Relaxed structures from a DFT study of Hf(OMe)4 adsorbed on Si(100)-(2×1), with one H on each dimer atom

They can include metastable forms and reference structures, such as a clean host or a free molecule. Learned potentials proposed many of the starting structures, and made any amorphous part.

A slab (C4H36HfO4Si56), relaxed in r2SCAN+rVV10 with the first 32 atoms held:
101
Lattice="10.8715 0 0 0 10.8715 0 0 0 34" pbc="T T F"
H 0.806 0.806 5.006
H 6.239 0.804 5
H 1.912 1.912 5.006
H 7.35 1.914 5
H 3.524 3.524 5.006
H 8.957 3.522 5
H 4.63 4.63 5.006
H 10.068 4.632 5
H 0.804 6.239 5
H 6.242 6.242 5.006
H 7.348 7.348 5.006
H 1.914 7.35 5
H 3.522 8.957 5
H 8.959 8.959 5.006
H 4.632 10.068 5
H 10.066 10.066 5.006
Si 0 0 5.928
Si 5.436 0 5.928
Si 2.718 2.718 5.928
Si 8.154 2.718 5.928
Si 0 5.436 5.928
Si 5.436 5.436 5.928
Si 2.718 8.154 5.928
Si 8.154 8.154 5.928
Si 4.077 1.359 7.287
Si 9.513 1.359 7.287
Si 1.359 4.077 7.287
Si 6.795 4.077 7.287
Si 4.077 6.795 7.287
Si 9.513 6.795 7.287
Si 1.359 9.513 7.287
Si 6.795 9.513 7.287
Si 8.129 0.027 8.642
Si 5.457 2.697 8.645
Si 10.847 2.741 8.643
Si 8.176 5.413 8.644
Si 2.699 5.459 8.645
Si 0.026 8.129 8.642
Si 5.412 8.175 8.645
Si 2.742 10.847 8.644
Si 1.358 1.358 9.914
Si 4.081 4.08 9.926
Si 6.792 6.791 9.921
Si 9.514 9.515 9.907
Si 6.791 1.36 10.085
Si 9.511 4.077 10.083
Si 1.367 6.797 10.084
Si 4.076 9.51 10.087
Si 2.714 2.718 11.229
Si 8.152 8.162 11.219
Si 0.002 10.866 11.227
Si 5.442 5.433 11.254
Si 5.432 -0.001 11.486
Si 8.147 2.72 11.485
Si 0.003 5.439 11.475
Si 2.724 8.151 11.496
Si 9.583 1.278 12.709
Si 3.995 1.438 12.722
Si 1.431 4.003 12.72
Si 4.163 6.72 12.749
Si 9.436 6.877 12.698
Si 6.869 9.432 12.721
Si 1.281 9.588 12.73
Si 6.726 4.149 12.753
Si 2.198 0.518 13.94
Si 0.488 2.215 13.929
Si 3.225 4.919 13.943
Si 7.672 5.951 13.943
Si 10.355 8.658 13.935
Si 8.657 10.365 13.935
Si 4.924 3.214 13.957
Si 5.967 7.643 13.96
H 2.564 0.158 15.343
H 0.082 2.588 15.316
H 5.26 2.795 15.348
H 2.829 5.285 15.337
H 8.136 5.618 15.315
H 10.718 8.271 15.331
H 8.283 10.748 15.33
H 2.666 7.904 15.384
H 5.629 8.032 15.358
H 2.554 2.797 16.256
H 3.614 9.072 16.325
H 7.29 3.553 16.399
C 2.965 8.194 16.401
O 5.986 5.05 16.946
H 2.06 8.479 16.949
O 3.627 7.151 17.038
C 2.426 2.945 17.337
C 7.035 4.17 17.267
H 1.357 3.072 17.534
H 7.928 4.731 17.56
H 2.769 2.037 17.845
O 3.144 4.054 17.774
Hf 4.333 5.557 17.845
H 6.766 3.497 18.092
O 4.757 5.855 19.686
C 4.856 6.112 21.051
H 4.514 7.127 21.281
H 5.895 6.017 21.382
H 4.246 5.404 21.623

A slab (C4H36HfO4Si56), relaxed in r2SCAN+rVV10 with the first 32 atoms held:
101
Lattice="10.8715 0 0 0 10.8715 0 0 0 34" pbc="T T F"
H 0.806 0.806 5.006
H 6.239 0.804 5
H 1.912 1.912 5.006
H 7.35 1.914 5
H 3.524 3.524 5.006
H 8.957 3.522 5
H 4.63 4.63 5.006
H 10.068 4.632 5
H 0.804 6.239 5
H 6.242 6.242 5.006
H 7.348 7.348 5.006
H 1.914 7.35 5
H 3.522 8.957 5
H 8.959 8.959 5.006
H 4.632 10.068 5
H 10.066 10.066 5.006
Si 0 0 5.928
Si 5.436 0 5.928
Si 2.718 2.718 5.928
Si 8.154 2.718 5.928
Si 0 5.436 5.928
Si 5.436 5.436 5.928
Si 2.718 8.154 5.928
Si 8.154 8.154 5.928
Si 4.077 1.359 7.287
Si 9.513 1.359 7.287
Si 1.359 4.077 7.287
Si 6.795 4.077 7.287
Si 4.077 6.795 7.287
Si 9.513 6.795 7.287
Si 1.359 9.513 7.287
Si 6.795 9.513 7.287
Si 8.132 0.022 8.644
Si 5.459 2.695 8.643
Si 10.849 2.741 8.643
Si 8.177 5.413 8.644
Si 2.693 5.461 8.643
Si 0.025 8.131 8.644
Si 5.412 8.178 8.643
Si 2.741 10.847 8.644
Si 1.359 1.358 9.918
Si 4.075 4.078 9.914
Si 6.793 6.796 9.917
Si 9.515 9.512 9.919
Si 6.795 1.358 10.081
Si 9.516 4.08 10.084
Si 1.359 6.797 10.088
Si 4.073 9.508 10.086
Si 0.002 -0.001 11.238
Si 2.718 2.719 11.228
Si 5.43 5.439 11.23
Si 8.156 8.152 11.232
Si 8.155 2.72 11.477
Si 0.002 5.439 11.49
Si 2.716 8.152 11.497
Si 5.434 10.869 11.479
Si 9.588 1.288 12.722
Si 4.003 1.437 12.716
Si 1.444 4.003 12.725
Si 6.719 4.156 12.709
Si 4.152 6.712 12.737
Si 9.432 6.87 12.732
Si 6.868 9.434 12.717
Si 1.282 9.591 12.74
Si 2.212 0.521 13.944
Si 0.506 2.218 13.94
Si 4.947 3.215 13.935
Si 7.642 5.933 13.945
Si 5.946 7.646 13.943
Si 10.347 8.671 13.947
Si 8.649 10.374 13.937
Si 3.239 4.911 13.956
H 2.596 0.169 15.343
H 0.131 2.596 15.337
H 5.357 2.818 15.31
H 8.015 5.525 15.329
H 5.567 8.044 15.33
H 2.993 8.349 15.349
H 8.271 10.752 15.333
H 2.86 5.261 15.355
H 10.695 8.309 15.352
H 1.806 7.298 16.146
C 2.61 8.019 16.325
H 7.891 8.137 16.381
H 2.184 8.892 16.831
H 3.348 3.154 16.981
O 3.624 7.452 17.086
H 8.754 6.931 17.353
C 7.919 7.639 17.36
O 4.692 4.562 17.647
O 6.719 6.983 17.615
H 4.831 2.514 17.711
C 4.084 3.312 17.779
Hf 4.928 6.432 18.052
H 8.118 8.404 18.119
H 3.571 3.224 18.742
O 4.611 6.69 19.919
C 4.359 7.023 21.248
H 3.521 7.725 21.318
H 5.238 7.488 21.703
H 4.106 6.128 21.825

A slab (C4H36HfO4Si56), relaxed in r2SCAN+rVV10 with the first 32 atoms held:
101
Lattice="10.8715 0 0 0 10.8715 0 0 0 34" pbc="T T F"
H 0.806 0.806 5.006
H 6.239 0.804 5
H 1.912 1.912 5.006
H 7.35 1.914 5
H 3.524 3.524 5.006
H 8.957 3.522 5
H 4.63 4.63 5.006
H 10.068 4.632 5
H 0.804 6.239 5
H 6.242 6.242 5.006
H 7.348 7.348 5.006
H 1.914 7.35 5
H 3.522 8.957 5
H 8.959 8.959 5.006
H 4.632 10.068 5
H 10.066 10.066 5.006
Si 0 0 5.928
Si 5.436 0 5.928
Si 2.718 2.718 5.928
Si 8.154 2.718 5.928
Si 0 5.436 5.928
Si 5.436 5.436 5.928
Si 2.718 8.154 5.928
Si 8.154 8.154 5.928
Si 4.077 1.359 7.287
Si 9.513 1.359 7.287
Si 1.359 4.077 7.287
Si 6.795 4.077 7.287
Si 4.077 6.795 7.287
Si 9.513 6.795 7.287
Si 1.359 9.513 7.287
Si 6.795 9.513 7.287
Si 8.129 0.023 8.644
Si 5.46 2.693 8.643
Si 10.85 2.741 8.644
Si 8.176 5.414 8.644
Si 2.696 5.458 8.643
Si 0.022 8.132 8.644
Si 5.413 8.179 8.644
Si 2.744 10.848 8.644
Si 1.362 1.358 9.916
Si 4.078 4.074 9.915
Si 6.796 6.798 9.919
Si 9.509 9.512 9.919
Si 6.791 1.354 10.088
Si 9.51 4.075 10.082
Si 1.361 6.798 10.081
Si 4.082 9.517 10.088
Si -0.001 0.002 11.228
Si 2.725 2.712 11.233
Si 5.435 5.437 11.228
Si 8.152 8.156 11.242
Si 5.436 0.001 11.504
Si 8.15 2.714 11.483
Si 0 5.436 11.475
Si 2.722 8.158 11.482
Si 9.591 1.284 12.722
Si 3.998 1.439 12.748
Si 1.436 4.001 12.706
Si 6.712 4.15 12.718
Si 4.152 6.718 12.721
Si 9.442 6.866 12.723
Si 6.874 9.434 12.749
Si 1.287 9.596 12.717
Si 0.5 2.228 13.938
Si 3.207 4.938 13.937
Si 7.654 5.928 13.937
Si 5.949 7.624 13.946
Si 10.381 8.653 13.937
Si 8.685 10.357 13.947
Si 2.193 0.515 13.951
Si 4.92 3.246 13.952
H 2.542 0.123 15.347
H 0.116 2.639 15.317
H 5.309 2.904 15.35
H 2.796 5.325 15.316
H 8.027 5.548 15.333
H 10.761 8.28 15.333
H 5.575 7.959 15.352
H 8.352 10.729 15.353
H 6.072 0.683 15.531
H 4.816 10.299 15.468
C 5.423 0.045 16.142
H 0.338 0.265 16.66
H 5.133 5.072 16.709
H 6.059 10.249 16.733
O 4.612 0.814 16.966
C 0.395 0.874 17.572
O 1.616 1.542 17.642
H 10.438 1.59 17.552
O 3.822 3.789 17.64
C 4.501 5.006 17.605
H 3.793 5.84 17.58
Hf 3.464 1.933 18.014
H 0.259 0.211 18.433
H 5.145 5.123 18.483
O 3.833 1.578 19.855
H 4.997 0.514 21.17
C 4.172 1.234 21.162
H 3.316 0.784 21.675
H 4.482 2.12 21.724

A slab (C4H36HfO4Si56), relaxed in r2SCAN+rVV10 with the first 32 atoms held:
101
Lattice="10.8715 0 0 0 10.8715 0 0 0 34" pbc="T T F"
H 0.806 0.806 5.006
H 6.239 0.804 5
H 1.912 1.912 5.006
H 7.35 1.914 5
H 3.524 3.524 5.006
H 8.957 3.522 5
H 4.63 4.63 5.006
H 10.068 4.632 5
H 0.804 6.239 5
H 6.242 6.242 5.006
H 7.348 7.348 5.006
H 1.914 7.35 5
H 3.522 8.957 5
H 8.959 8.959 5.006
H 4.632 10.068 5
H 10.066 10.066 5.006
Si 0 0 5.928
Si 5.436 0 5.928
Si 2.718 2.718 5.928
Si 8.154 2.718 5.928
Si 0 5.436 5.928
Si 5.436 5.436 5.928
Si 2.718 8.154 5.928
Si 8.154 8.154 5.928
Si 4.077 1.359 7.287
Si 9.513 1.359 7.287
Si 1.359 4.077 7.287
Si 6.795 4.077 7.287
Si 4.077 6.795 7.287
Si 9.513 6.795 7.287
Si 1.359 9.513 7.287
Si 6.795 9.513 7.287
Si 8.132 0.023 8.645
Si 5.459 2.695 8.644
Si 10.849 2.74 8.645
Si 8.177 5.412 8.644
Si 2.693 5.459 8.642
Si 0.022 8.13 8.643
Si 5.413 8.179 8.642
Si 2.742 10.85 8.644
Si 1.36 1.358 9.92
Si 4.074 4.076 9.915
Si 6.793 6.796 9.914
Si 9.513 9.511 9.919
Si 6.799 1.362 10.085
Si 9.509 4.071 10.085
Si 1.354 6.79 10.083
Si 4.081 9.518 10.083
Si 2.718 2.719 11.236
Si 5.433 5.437 11.226
Si 8.152 8.152 11.234
Si 0.001 10.87 11.235
Si 5.443 0.007 11.486
Si 8.154 2.716 11.496
Si 10.865 5.427 11.486
Si 2.717 8.154 11.47
Si 9.594 1.275 12.737
Si 4.012 1.445 12.728
Si 1.428 3.994 12.731
Si 6.711 4.159 12.723
Si 4.145 6.724 12.71
Si 9.426 6.858 12.725
Si 6.875 9.441 12.728
Si 1.29 9.581 12.718
Si 2.231 0.494 13.933
Si 4.918 3.251 13.946
Si 3.212 4.943 13.934
Si 7.62 5.953 13.944
Si 5.926 7.657 13.932
Si 10.377 8.637 13.931
Si 8.681 10.343 13.947
Si 0.524 2.189 13.951
H 2.62 0.113 15.325
H 5.293 2.928 15.35
H 2.837 5.327 15.329
H 7.941 5.581 15.347
H 5.543 8.032 15.327
H 10.757 8.241 15.32
H 0.162 2.524 15.358
H 8.34 10.701 15.353
H 5.828 0.443 15.456
H 10.328 4.968 15.623
H 0.223 10.719 16.265
C 5.929 0.586 16.54
C 10.122 4.782 16.685
O 6.934 1.513 16.822
O 9.164 3.775 16.831
H 4.963 0.936 16.921
H 6.148 10.482 16.987
H 9.765 5.72 17.124
H 0.196 4.51 17.166
C 10.861 10.732 17.336
O 9.902 0.83 17.617
H 10.501 9.737 17.618
Hf 8.533 2.16 17.692
H 0.917 0.065 17.881
O 8.171 2.515 19.536
C 7.961 2.677 20.903
H 6.919 2.458 21.161
H 8.181 3.705 21.206
H 8.606 2.003 21.476

A slab (C4H36HfO4Si56), relaxed in r2SCAN+rVV10 with the first 32 atoms held:
101
Lattice="10.8715 0 0 0 10.8715 0 0 0 34" pbc="T T F"
H 0.806 0.806 5.006
H 6.239 0.804 5
H 1.912 1.912 5.006
H 7.35 1.914 5
H 3.524 3.524 5.006
H 8.957 3.522 5
H 4.63 4.63 5.006
H 10.068 4.632 5
H 0.804 6.239 5
H 6.242 6.242 5.006
H 7.348 7.348 5.006
H 1.914 7.35 5
H 3.522 8.957 5
H 8.959 8.959 5.006
H 4.632 10.068 5
H 10.066 10.066 5.006
Si 0 0 5.928
Si 5.436 0 5.928
Si 2.718 2.718 5.928
Si 8.154 2.718 5.928
Si 0 5.436 5.928
Si 5.436 5.436 5.928
Si 2.718 8.154 5.928
Si 8.154 8.154 5.928
Si 4.077 1.359 7.287
Si 9.513 1.359 7.287
Si 1.359 4.077 7.287
Si 6.795 4.077 7.287
Si 4.077 6.795 7.287
Si 9.513 6.795 7.287
Si 1.359 9.513 7.287
Si 6.795 9.513 7.287
Si 8.136 0.013 8.647
Si 5.455 2.709 8.644
Si 10.848 2.739 8.644
Si 8.178 5.41 8.644
Si 2.713 5.452 8.642
Si 0.007 8.137 8.639
Si 5.41 8.179 8.646
Si 2.742 10.847 8.644
Si 1.358 1.356 9.917
Si 6.795 6.791 9.916
Si 4.101 4.097 9.954
Si 1.362 6.799 10.037
Si 9.495 9.494 9.95
Si 6.793 1.361 10.058
Si 9.514 4.074 10.086
Si 4.075 9.514 10.089
Si 2.724 2.717 11.229
Si 10.866 10.869 11.239
Si 5.454 5.482 11.29
Si 8.119 8.127 11.275
Si 0.039 5.439 11.445
Si 5.456 0.009 11.466
Si 8.145 2.703 11.472
Si 2.691 8.139 11.456
Si 9.581 1.277 12.731
Si 4.011 1.432 12.71
Si 1.442 3.998 12.72
Si 6.712 4.132 12.743
Si 4.127 6.767 12.735
Si 9.494 6.87 12.701
Si 6.833 9.428 12.736
Si 1.286 9.584 12.722
Si 2.224 0.504 13.931
Si 0.516 2.201 13.932
Si 3.224 4.939 13.94
Si 8.641 10.357 13.941
Si 4.916 3.213 13.96
Si 8.314 5.314 13.992
Si 10.367 8.671 13.953
Si 5.498 8.078 14.117
H 9.31 4.254 14.334
H 4.505 9.118 14.579
H 2.592 0.141 15.334
H 0.159 2.572 15.336
H 5.3 2.787 15.334
H 2.837 5.288 15.342
H 10.743 8.281 15.349
H 8.281 10.73 15.344
O 7.926 5.91 15.558
H 2.79 8.348 15.948
H 9.864 5.586 16.271
Hf 6.062 6.823 16.534
C 8.833 5.448 16.602
H 8.638 4.397 16.811
C 3.013 7.933 16.938
O 4.324 7.457 16.978
O 5.78 4.963 17.057
H 2.304 7.124 17.141
H 4.432 3.431 17.302
H 8.653 6.056 17.486
O 7.187 7.899 17.666
H 2.871 8.722 17.682
C 4.857 4.274 17.858
H 4.034 4.926 18.174
H 7.971 9.661 18.354
C 7.319 8.848 18.686
H 5.349 3.876 18.752
H 6.346 9.271 18.958
H 7.762 8.393 19.578
